Relaxed point defects in Cd3Zn7Al4Se15 (P1)

Each is one defect in a periodic cell, named by the atoms that it adds and removes. Nearby atoms may have rearranged, and its site needn't be the most stable one. Unless it was free, the lattice is the bulk crystal's, which may come from another functional.

One Cd vacancy (Al12Cd8Se45Zn21), relaxed in r2SCANh:
86
Lattice="1.8317 -7.3014 -9.5753 -1.8255 9.4131 -9.6196 11.5654 8.3009 -0.0355" pbc="T T T"
Se 2.522 2.375 -16.261
Zn 7.882 5.085 -15.925
Se 10.677 8.994 -15.821
Al 4.396 3.465 -15.223
Se 7.133 7.206 -14.981
Al 0.852 1.822 -14.641
Se 3.51 5.617 -14.531
Zn 8.969 8.615 -14.138
Se 0.047 4.001 -13.965
Se 8.98 3.986 -13.961
Zn 2.614 -1.396 -13.4
Zn 5.267 6.944 -13.44
Se 7.735 10.594 -13.36
Se 5.134 2.245 -13.317
Zn 1.872 5.154 -12.78
Se 1.714 0.784 -12.66
Zn 10.732 5.233 -12.705
Se 4.354 9.109 -12.677
Cd 9.697 11.864 -12.256
Cd 7.086 3.569 -12.194
Se 0.89 7.403 -12.149
Se 9.725 7.426 -12.089
Se 8.693 14.231 -11.478
Se 3.444 -2.445 -11.365
Se 6.096 5.891 -11.401
Al 8.902 0.389 -11.081
Al 11.501 8.703 -11.101
Al 2.607 8.753 -11.059
Se 11.572 4.04 -10.795
Se 5.321 12.407 -10.761
Se 2.681 4.031 -10.732
Cd 4.074 1.511 -10.621
Zn -0.779 6.694 -10.584
Cd 6.673 9.876 -10.632
Zn 5.134 -0.815 -10.333
Zn 7.77 7.563 -10.345
Se 7.913 2.302 -10.104
Se 10.547 10.648 -10.139
Se 1.623 10.666 -10.12
Al 1.633 -2.828 -9.79
Al 4.351 5.497 -9.783
Al 6.955 13.875 -9.769
Se 1.062 -0.578 -9.206
Se 9.997 -0.618 -9.197
Zn 9.672 3.822 -9.245
Se 3.718 7.726 -9.22
Zn 3.338 12.172 -9.196
Zn 0.772 3.693 -9.11
Se 6.045 -2.326 -8.588
Se 8.667 6.025 -8.624
Se -0.144 5.922 -8.467
Se 7.863 12.65 -7.978
Se 2.567 -3.994 -7.943
Se 5.221 4.32 -7.936
Cd 8 -0.969 -7.482
Cd 10.631 7.37 -7.532
Cd 1.796 7.422 -7.443
Se 10.536 2.656 -7.251
Se 4.272 11.008 -7.261
Se 1.671 2.59 -7.161
Zn 4.271 -2.596 -6.911
Zn 6.931 5.768 -6.918
Zn 9.535 14.051 -6.877
Se 6.97 1.315 -6.654
Se 9.618 9.649 -6.681
Zn 12.334 4.018 -6.385
Zn 3.426 4.036 -6.308
Se 3.588 -0.384 -6.16
Se 6.2 7.974 -6.196
Al -0.079 2.399 -5.561
Al 8.836 2.434 -5.641
Se 11.594 6.126 -5.405
Se 2.684 6.146 -5.337
Al 7.947 9.103 -5.056
Al 5.311 0.775 -5.027
Se 7.945 4.572 -4.908
Se 10.589 12.875 -4.926
Zn 1.797 -0.68 -4.57
Zn 4.531 7.552 -4.496
Se 4.486 2.921 -4.306
Zn 9.693 5.982 -3.914
Se 0.567 1.176 -3.639
Zn 6.268 4.17 -3.147
Se 8.843 8.102 -3.077
Cd 2.511 2.502 -2.571
Se 5.301 6.347 -2.452
